Relaxed structures from a DFT study of the aqueous cleavage of the Mo-O bond of MoO2(OH)-OMoO2OH (a cluster model of MoO3) by F⁻; 3 further explicit waters

They can include metastable forms and fragments. Learned potentials proposed many of the starting structures.

The reactants' complex (1 F, 8 H, 2 Mo and 10 O atoms, charge -1, singlet), relaxed in B3LYP-D4 in a continuum of water:
21
pbc="F F F"
O -2.439 -0.337 1.529
Mo -2.441 -0.059 -0.192
O -1.696 1.479 -0.527
O -4.072 -0.038 -0.759
O -1.484 -1.451 -1.069
Mo 0.262 -1.992 -1.509
O 1.265 -1.975 -0.084
O 0.938 -0.904 -2.718
O 0.219 -3.587 -2.15
F 2.056 1.238 -2.585
O 1.587 0.171 1.372
O 0.946 2.048 -0.187
O -0.28 0.053 3.106
H 1.6 0.338 -2.648
H 1.501 -0.674 0.826
H 0.849 0.137 2.095
H 1.347 0.961 0.727
H -0.022 1.899 -0.33
H 1.364 1.863 -1.054
H -1.11 -0.059 2.572
H -0.39 0.891 3.584

The products' complex (1 F, 8 H, 2 Mo and 10 O atoms, charge -1, singlet), relaxed in B3LYP-D4 in a continuum of water:
21
pbc="F F F"
O 0.003 -1.109 2.256
Mo 1.655 -0.75 1.84
O 2.69 -1.068 3.187
O 1.838 1.07 1.38
O 2.119 -1.764 0.479
Mo -1.641 2.174 0.208
O -2.597 0.872 -0.408
O -0.001 1.989 -0.372
O -1.619 2.073 1.92
F -2.364 3.838 -0.337
O 0.518 0.379 -2.52
O 0.343 -1.914 -1.39
O -1.665 -1.695 0.146
H 1.191 1.449 0.725
H -2.09 -0.837 -0.076
H 0.362 1.017 -1.78
H 1.419 0.561 -2.832
H 1.094 -1.913 -0.699
H 0.426 -1.015 -1.884
H -1.158 -1.506 0.974
H -0.526 -1.852 -0.817

An intermediate (1 F, 8 H, 2 Mo and 10 O atoms, charge -1, singlet), relaxed in B3LYP-D4 in a continuum of water:
21
pbc="F F F"
O 2.71 2.32 1.779
Mo 1.859 1.498 0.516
O 0.738 2.603 -0.231
O 3.004 0.937 -0.675
O 0.899 0.038 1.241
Mo 0.058 -1.657 1.168
O -1.629 -1.832 1.384
O 0.765 -3.066 0.526
O -0.345 -1.089 -0.857
F 0.594 -1.91 2.989
O -1.573 1.214 -1.011
O 1.855 -0.959 -2.299
O -3.02 0.691 1.278
H -3.973 0.573 1.146
H -0.825 -0.201 -0.953
H 1.712 -0.604 -3.19
H -2.668 -0.213 1.405
H 0.474 -1.044 -1.442
H -2.142 1.14 -0.207
H 2.345 -0.254 -1.813
H -0.839 1.815 -0.755
